Relaxed structures: In0.5Ga0.5Sb/In0.375Al0.625As0.75Sb0.25 on GaSb(001)

Each layer is strained to the substrate's lattice, and an alloy is one quasirandom cell.

A superlattice of the two layers (Al13As19Ga12In23Sb29), relaxed in r2SCAN:
96
Lattice="8.6394 0 0 0 8.6394 0 0 0 36.8236" pbc="T T T"
In 0.001 0.018 0.771
Ga 4.312 0.003 0.792
Ga 8.6 4.325 0.8
Ga 4.335 4.325 0.862
Sb 2.134 4.33 2.295
Sb 2.255 0.007 2.394
Sb 6.482 4.366 2.383
Sb 6.38 8.585 2.422
Ga 6.44 6.454 3.983
In 2.201 2.208 4.073
In 6.442 2.175 4.09
In 2.187 6.447 4.074
Sb 8.51 6.483 5.599
Sb 4.441 6.388 5.709
Sb 0.007 2.146 5.753
Sb 4.317 2.266 5.868
Ga 4.373 4.377 7.413
In 8.602 4.365 7.402
In 4.357 8.598 7.407
In 8.588 8.583 7.416
Sb 2.265 4.428 8.978
Sb 6.387 4.324 9.101
Sb 2.157 8.531 9.086
Sb 6.468 0.005 9.207
In 2.198 2.189 10.652
Ga 6.439 2.193 10.676
Ga 2.199 6.448 10.655
Ga 6.446 6.453 10.662
Sb 0.003 6.395 12.119
Sb 8.542 2.253 12.232
Sb 4.324 6.484 12.238
Sb 4.417 2.139 12.355
Ga 4.342 4.352 13.792
Ga 8.601 4.366 13.775
In 8.6 8.603 13.821
Ga 4.375 8.588 13.858
Sb 2.148 4.325 15.243
Sb 6.475 4.43 15.338
Sb 2.251 8.635 15.393
Sb 6.405 8.512 15.544
In 2.18 2.213 17.049
In 6.464 2.229 17.028
In 2.167 6.426 17.06
Ga 6.457 6.382 17.104
Sb 8.631 2.265 18.743
Sb 4.388 6.33 18.733
Sb 8.558 6.352 18.697
Sb 4.333 2.284 18.787
In 4.408 8.618 20.308
In 8.542 8.621 20.295
Al 0.011 4.313 20.399
Al 4.312 4.314 20.457
As 6.499 4.323 21.694
As 2.143 4.25 21.799
Sb 2.147 0.067 21.917
As 6.483 8.63 21.895
In 6.498 2.22 23.297
In 6.501 6.414 23.317
Al 2.148 2.285 23.35
In 2.142 6.369 23.417
As 4.234 2.213 24.717
As 0.091 2.209 24.779
As 4.356 6.448 24.854
As 8.606 6.45 24.922
Al 4.382 0.042 26.01
Al 8.576 0.045 26.098
Al 4.314 4.296 26.096
Al 0.012 4.291 26.173
As 6.44 0.113 27.408
As 6.447 4.209 27.358
As 2.205 4.317 27.461
Sb 2.2 8.637 27.534
Al 6.371 2.208 28.793
In 6.401 6.436 28.815
Al 2.278 2.297 28.906
Al 2.281 6.336 28.914
As 4.357 2.286 30.26
Sb 8.609 2.284 30.255
Sb 0.083 6.358 30.388
As 4.256 6.35 30.377
In 4.342 0.032 31.709
Al 4.324 4.279 31.774
In 8.577 0.044 31.876
Al 0.004 4.269 31.987
As 6.424 4.31 33.146
As 2.221 4.183 33.231
As 6.415 0.002 33.324
Sb 2.191 0.115 33.469
In 6.425 6.42 34.743
In 6.425 2.215 34.759
In 2.2 6.317 34.81
Al 2.203 2.331 34.895
As 0.054 2.304 36.178
As 8.615 6.359 36.223
As 4.259 2.213 36.314
As 4.332 6.445 36.352
